Relaxed structures from a DFT study of octafluorocyclobutane adsorbed on bare Co(0001)

They can include metastable forms and reference structures, such as a clean host or a free molecule. Learned potentials proposed many of the starting structures, and made any amorphous part.

A slab (C4Co64F8, net moment 115.3 μB), relaxed in r2SCAN+rVV10 with the first 32 atoms held:
76
Lattice="9.8533 0 0 -4.9267 8.5332 0 0 0 27" pbc="T T F"
Co 0 1.422 5
Co 2.463 1.422 5
Co 4.927 1.422 5
Co 7.39 1.422 5
Co -1.232 3.555 5
Co 1.232 3.555 5
Co 3.695 3.555 5
Co 6.158 3.555 5
Co -2.463 5.689 5
Co 0 5.689 5
Co 2.463 5.689 5
Co 4.927 5.689 5
Co -3.695 7.822 5
Co -1.232 7.822 5
Co 1.232 7.822 5
Co 3.695 7.822 5
Co 1.232 0.711 7.001
Co 3.695 0.711 7.001
Co 6.158 0.711 7.001
Co 8.622 0.711 7.001
Co 0 2.844 7.001
Co 2.463 2.844 7.001
Co 4.927 2.844 7.001
Co 7.39 2.844 7.001
Co -1.232 4.978 7.001
Co 1.232 4.978 7.001
Co 3.695 4.978 7.001
Co 6.158 4.978 7.001
Co -2.463 7.111 7.001
Co 0 7.111 7.001
Co 2.463 7.111 7.001
Co 4.927 7.111 7.001
Co -0.04 1.445 9.061
Co 2.424 1.446 9.063
Co 4.886 1.446 9.063
Co 7.349 1.445 9.061
Co -1.272 3.579 9.062
Co 1.192 3.579 9.063
Co 3.655 3.578 9.063
Co 6.118 3.579 9.062
Co -2.503 5.712 9.063
Co -0.041 5.712 9.062
Co 2.423 5.712 9.061
Co 4.887 5.712 9.062
Co -3.735 7.845 9.062
Co -1.272 7.846 9.062
Co 1.191 7.846 9.061
Co 3.655 7.845 9.061
Co 1.199 0.728 10.987
Co 3.662 0.73 10.991
Co 6.125 0.73 10.99
Co 8.587 0.729 10.986
Co -0.035 2.861 10.987
Co 2.431 2.864 10.991
Co 4.894 2.864 10.99
Co 7.354 2.863 10.987
Co -1.267 4.998 10.99
Co 1.199 5 10.987
Co 3.664 4.999 10.987
Co 6.124 4.997 10.991
Co -2.497 7.131 10.991
Co -0.034 7.133 10.987
Co 2.431 7.132 10.986
Co 4.894 7.13 10.991
F -0.135 2.321 14.022
F 1.335 5.566 14.018
F 2.398 3.13 14.224
F -1.197 4.759 14.239
C 0.145 2.932 15.183
C 1.616 3.485 15.249
C 1.062 4.956 15.18
C -0.408 4.403 15.256
F -0.204 2.151 16.204
F 1.42 5.735 16.2
F 2.224 3.211 16.406
F -1.007 4.675 16.419

A slab (C4Co64F8, net moment 115.3 μB), relaxed in r2SCAN+rVV10 with the first 32 atoms held:
76
Lattice="9.8533 0 0 -4.9267 8.5332 0 0 0 27" pbc="T T F"
Co 0 1.422 5
Co 2.463 1.422 5
Co 4.927 1.422 5
Co 7.39 1.422 5
Co -1.232 3.555 5
Co 1.232 3.555 5
Co 3.695 3.555 5
Co 6.158 3.555 5
Co -2.463 5.689 5
Co 0 5.689 5
Co 2.463 5.689 5
Co 4.927 5.689 5
Co -3.695 7.822 5
Co -1.232 7.822 5
Co 1.232 7.822 5
Co 3.695 7.822 5
Co 1.232 0.711 7.001
Co 3.695 0.711 7.001
Co 6.158 0.711 7.001
Co 8.622 0.711 7.001
Co 0 2.844 7.001
Co 2.463 2.844 7.001
Co 4.927 2.844 7.001
Co 7.39 2.844 7.001
Co -1.232 4.978 7.001
Co 1.232 4.978 7.001
Co 3.695 4.978 7.001
Co 6.158 4.978 7.001
Co -2.463 7.111 7.001
Co 0 7.111 7.001
Co 2.463 7.111 7.001
Co 4.927 7.111 7.001
Co -0.039 1.445 9.063
Co 2.425 1.445 9.064
Co 4.887 1.446 9.064
Co 7.351 1.446 9.062
Co -1.271 3.579 9.063
Co 1.192 3.579 9.061
Co 3.656 3.579 9.062
Co 6.119 3.579 9.063
Co -2.503 5.712 9.062
Co -0.04 5.712 9.061
Co 2.424 5.713 9.061
Co 4.888 5.713 9.062
Co -3.735 7.846 9.063
Co -1.271 7.846 9.062
Co 1.193 7.846 9.061
Co 3.656 7.846 9.063
Co 1.199 0.731 10.993
Co 3.665 0.728 10.991
Co 6.129 0.73 10.988
Co 8.59 0.731 10.991
Co -0.033 2.865 10.989
Co 2.43 2.867 10.987
Co 4.896 2.865 10.991
Co 7.359 2.864 10.991
Co -1.264 4.997 10.991
Co 1.199 4.999 10.986
Co 3.664 5 10.986
Co 6.127 4.998 10.99
Co -2.496 7.128 10.987
Co -0.031 7.129 10.986
Co 2.432 7.131 10.99
Co 4.895 7.131 10.991
F 3.856 0.364 14.041
F 2.481 3.458 14.07
F 4.601 2.932 14.289
F 1.757 0.895 14.401
C 3.029 1.147 14.737
C 3.355 2.684 14.716
C 3.243 1.14 16.294
C 3.252 2.71 16.284
F 4.437 0.636 16.63
F 2.085 3.22 16.697
F 4.263 3.293 16.924
F 2.28 0.566 17.011

A slab (C4Co64F8, net moment 115.3 μB), relaxed in r2SCAN+rVV10 with the first 32 atoms held:
76
Lattice="9.8533 0 0 -4.9267 8.5332 0 0 0 27" pbc="T T F"
Co 0 1.422 5
Co 2.463 1.422 5
Co 4.927 1.422 5
Co 7.39 1.422 5
Co -1.232 3.555 5
Co 1.232 3.555 5
Co 3.695 3.555 5
Co 6.158 3.555 5
Co -2.463 5.689 5
Co 0 5.689 5
Co 2.463 5.689 5
Co 4.927 5.689 5
Co -3.695 7.822 5
Co -1.232 7.822 5
Co 1.232 7.822 5
Co 3.695 7.822 5
Co 1.232 0.711 7.001
Co 3.695 0.711 7.001
Co 6.158 0.711 7.001
Co 8.622 0.711 7.001
Co 0 2.844 7.001
Co 2.463 2.844 7.001
Co 4.927 2.844 7.001
Co 7.39 2.844 7.001
Co -1.232 4.978 7.001
Co 1.232 4.978 7.001
Co 3.695 4.978 7.001
Co 6.158 4.978 7.001
Co -2.463 7.111 7.001
Co 0 7.111 7.001
Co 2.463 7.111 7.001
Co 4.927 7.111 7.001
Co -0.04 1.445 9.064
Co 2.423 1.446 9.061
Co 4.887 1.446 9.061
Co 7.35 1.446 9.062
Co -1.271 3.579 9.063
Co 1.191 3.579 9.062
Co 3.655 3.58 9.061
Co 6.118 3.579 9.062
Co -2.503 5.712 9.062
Co -0.04 5.712 9.062
Co 2.423 5.712 9.062
Co 4.887 5.713 9.063
Co -3.736 7.845 9.063
Co -1.272 7.845 9.061
Co 1.191 7.845 9.061
Co 3.655 7.846 9.063
Co 1.202 0.73 10.988
Co 3.663 0.731 10.985
Co 6.123 0.731 10.986
Co 8.585 0.731 10.989
Co -0.034 2.865 10.992
Co 2.432 2.866 10.985
Co 4.893 2.865 10.99
Co 7.355 2.865 10.988
Co -1.265 4.997 10.99
Co 1.198 4.997 10.99
Co 3.661 4.997 10.99
Co 6.125 4.997 10.991
Co -2.495 7.129 10.988
Co -0.033 7.13 10.99
Co 2.428 7.128 10.986
Co 4.893 7.13 10.991
F 8.169 0.586 14.038
F 1.684 0.928 14.032
F 0.177 2.499 14.319
F 4.75 7.55 14.325
C 9.269 0.235 14.707
C 0.586 1.282 14.704
C 9.179 0.365 16.27
C 0.681 1.157 16.267
F 1.711 0.388 16.643
F 8.15 1.134 16.647
F 0.689 2.303 16.942
F 4.246 7.753 16.949

A slab (C4Co64F8, net moment 115.3 μB), relaxed in r2SCAN+rVV10 with the first 32 atoms held:
76
Lattice="9.8533 0 0 -4.9267 8.5332 0 0 0 27" pbc="T T F"
Co 0 1.422 5
Co 2.463 1.422 5
Co 4.927 1.422 5
Co 7.39 1.422 5
Co -1.232 3.555 5
Co 1.232 3.555 5
Co 3.695 3.555 5
Co 6.158 3.555 5
Co -2.463 5.689 5
Co 0 5.689 5
Co 2.463 5.689 5
Co 4.927 5.689 5
Co -3.695 7.822 5
Co -1.232 7.822 5
Co 1.232 7.822 5
Co 3.695 7.822 5
Co 1.232 0.711 7.001
Co 3.695 0.711 7.001
Co 6.158 0.711 7.001
Co 8.622 0.711 7.001
Co 0 2.844 7.001
Co 2.463 2.844 7.001
Co 4.927 2.844 7.001
Co 7.39 2.844 7.001
Co -1.232 4.978 7.001
Co 1.232 4.978 7.001
Co 3.695 4.978 7.001
Co 6.158 4.978 7.001
Co -2.463 7.111 7.001
Co 0 7.111 7.001
Co 2.463 7.111 7.001
Co 4.927 7.111 7.001
Co -0.04 1.447 9.062
Co 2.423 1.446 9.062
Co 4.886 1.446 9.061
Co 7.35 1.447 9.061
Co -1.272 3.579 9.063
Co 1.191 3.58 9.063
Co 3.654 3.579 9.062
Co 6.118 3.579 9.061
Co -2.503 5.713 9.062
Co -0.04 5.712 9.062
Co 2.423 5.713 9.064
Co 4.886 5.713 9.063
Co -3.736 7.846 9.063
Co -1.272 7.846 9.062
Co 1.191 7.846 9.061
Co 3.655 7.846 9.063
Co 1.198 0.732 10.99
Co 3.661 0.731 10.99
Co 6.123 0.733 10.985
Co 8.589 0.734 10.987
Co -0.033 2.865 10.991
Co 2.429 2.863 10.989
Co 4.894 2.863 10.986
Co 7.357 2.865 10.99
Co -1.265 4.998 10.99
Co 1.197 4.997 10.992
Co 3.663 4.996 10.989
Co 6.128 4.997 10.986
Co -2.497 7.131 10.99
Co -0.036 7.132 10.986
Co 2.428 7.135 10.988
Co 4.894 7.132 10.991
F 2.112 7.525 14.021
F 4.108 4.791 14.056
F 4.707 6.891 14.277
F 1.524 5.441 14.374
C 3.87 5.934 14.701
C 2.375 6.417 14.717
C 3.836 5.831 16.268
C 2.468 6.603 16.273
F 2.621 7.889 16.613
F 3.698 4.565 16.681
F 4.841 6.42 16.912
F 1.489 6.05 16.985

A slab (C4Co64F8, net moment 103.8 μB), relaxed in rev-vdW-DF2 with the first 32 atoms held:
76
Lattice="9.8918 0 0 -4.9459 8.5665 0 0 0 27.1053" pbc="T T F"
Co 0 1.428 5.019
Co 2.473 1.428 5.019
Co 4.946 1.428 5.019
Co 7.419 1.428 5.019
Co -1.237 3.569 5.019
Co 1.237 3.569 5.019
Co 3.709 3.569 5.019
Co 6.182 3.569 5.019
Co -2.473 5.711 5.019
Co 0 5.711 5.019
Co 2.473 5.711 5.019
Co 4.946 5.711 5.019
Co -3.709 7.853 5.019
Co -1.237 7.853 5.019
Co 1.237 7.853 5.019
Co 3.709 7.853 5.019
Co 1.237 0.714 7.028
Co 3.709 0.714 7.028
Co 6.182 0.714 7.028
Co 8.656 0.714 7.028
Co 0 2.855 7.028
Co 2.473 2.855 7.028
Co 4.946 2.855 7.028
Co 7.419 2.855 7.028
Co -1.237 4.997 7.028
Co 1.237 4.997 7.028
Co 3.709 4.997 7.028
Co 6.182 4.997 7.028
Co -2.473 7.139 7.028
Co 0 7.139 7.028
Co 2.473 7.139 7.028
Co 4.946 7.139 7.028
Co 0.011 1.421 9.069
Co 2.484 1.421 9.07
Co 4.957 1.422 9.07
Co 7.429 1.421 9.069
Co -1.226 3.563 9.069
Co 1.247 3.563 9.069
Co 3.721 3.563 9.069
Co 6.193 3.563 9.07
Co -2.462 5.705 9.071
Co 0.01 5.705 9.069
Co 2.484 5.705 9.069
Co 4.957 5.705 9.07
Co -3.698 7.846 9.07
Co -1.226 7.846 9.07
Co 1.247 7.847 9.07
Co 3.721 7.846 9.07
Co 1.245 0.708 11.014
Co 3.717 0.709 11.016
Co 6.19 0.71 11.016
Co 8.663 0.708 11.013
Co 0.007 2.85 11.011
Co 2.482 2.85 11.014
Co 4.954 2.851 11.016
Co 7.425 2.851 11.014
Co -1.229 4.993 11.014
Co 1.245 4.994 11.011
Co 3.719 4.993 11.014
Co 6.19 4.992 11.016
Co -2.465 7.134 11.016
Co 0.008 7.135 11.014
Co 2.481 7.135 11.013
Co 4.954 7.134 11.016
F -0.241 2.392 14.204
F 1.66 5.377 14.206
F 2.401 2.807 14.437
F -0.977 4.959 14.487
C 0.121 2.934 15.387
C 1.321 4.818 15.388
C 1.664 3.276 15.46
C -0.22 4.476 15.488
F -0.342 2.182 16.397
F 1.807 5.555 16.399
F 2.223 2.919 16.632
F -0.753 4.815 16.677

A slab (C4Co64F8, net moment 105.9 μB), relaxed in vdW-DF2 with the first 32 atoms held:
76
Lattice="10.2031 0 0 -5.1016 8.8362 0 0 0 27.9585" pbc="T T F"
Co 0 1.472 5.178
Co 2.55 1.472 5.178
Co 5.102 1.472 5.178
Co 7.652 1.472 5.178
Co -1.276 3.681 5.178
Co 1.276 3.681 5.178
Co 3.826 3.681 5.178
Co 6.377 3.681 5.178
Co -2.55 5.891 5.178
Co 0 5.891 5.178
Co 2.55 5.891 5.178
Co 5.102 5.891 5.178
Co -3.826 8.1 5.178
Co -1.276 8.1 5.178
Co 1.276 8.1 5.178
Co 3.826 8.1 5.178
Co 1.276 0.736 7.249
Co 3.826 0.736 7.249
Co 6.377 0.736 7.249
Co 8.928 0.736 7.249
Co 0 2.945 7.249
Co 2.55 2.945 7.249
Co 5.102 2.945 7.249
Co 7.652 2.945 7.249
Co -1.276 5.155 7.249
Co 1.276 5.155 7.249
Co 3.826 5.155 7.249
Co 6.377 5.155 7.249
Co -2.55 7.363 7.249
Co 0 7.363 7.249
Co 2.55 7.363 7.249
Co 5.102 7.363 7.249
Co 0.013 1.464 9.358
Co 2.564 1.465 9.359
Co 5.115 1.465 9.36
Co 7.665 1.465 9.359
Co -1.263 3.674 9.358
Co 1.289 3.674 9.357
Co 3.84 3.674 9.359
Co 6.39 3.674 9.36
Co -2.538 5.883 9.36
Co 0.012 5.883 9.358
Co 2.565 5.883 9.358
Co 5.115 5.883 9.36
Co -3.813 8.092 9.36
Co -1.263 8.092 9.36
Co 1.288 8.092 9.359
Co 3.84 8.092 9.36
Co 1.286 0.729 11.36
Co 3.836 0.73 11.363
Co 6.387 0.731 11.363
Co 8.937 0.729 11.359
Co 0.009 2.938 11.354
Co 2.562 2.939 11.359
Co 5.112 2.939 11.362
Co 7.661 2.939 11.36
Co -1.266 5.149 11.36
Co 1.286 5.15 11.354
Co 3.838 5.149 11.359
Co 6.387 5.148 11.363
Co -2.541 7.358 11.363
Co 0.01 7.359 11.36
Co 2.561 7.358 11.36
Co 5.112 7.357 11.363
F -0.415 2.518 14.621
F 1.808 5.45 14.624
F 2.275 2.786 14.774
F -0.883 5.181 14.785
C 0.019 3.085 15.788
C 1.594 3.302 15.837
C -0.198 4.661 15.844
C 1.377 4.878 15.789
F -0.494 2.404 16.846
F 1.894 5.554 16.85
F 2.162 2.871 16.999
F -0.761 5.087 17.01

The free adsorbate (C4F8), relaxed in rev-vdW-DF2:
12
C4F8
F -2.022 0.884 -0.442
C -0.933 0.547 0.266
F -1.054 0.983 1.538
C 0.459 0.948 -0.364
F 0.355 1.219 -1.682
F 1.128 1.93 0.257
C 0.979 -0.522 -0.105
F 1.763 -0.592 0.992
F 1.578 -1.128 -1.14
C -0.504 -0.973 0.202
F -1.064 -1.61 -0.848
F -0.685 -1.685 1.324

The free adsorbate (C4F8), relaxed in vdW-DF2:
12
C4F8
F -2.028 0.871 -0.497
C -0.944 0.549 0.255
F -1.112 1.009 1.531
C 0.466 0.957 -0.353
F 0.387 1.275 -1.68
F 1.139 1.929 0.314
C 0.982 -0.528 -0.119
F 1.811 -0.624 0.963
F 1.555 -1.132 -1.192
C -0.504 -0.977 0.218
F -1.086 -1.66 -0.814
F -0.665 -1.668 1.376
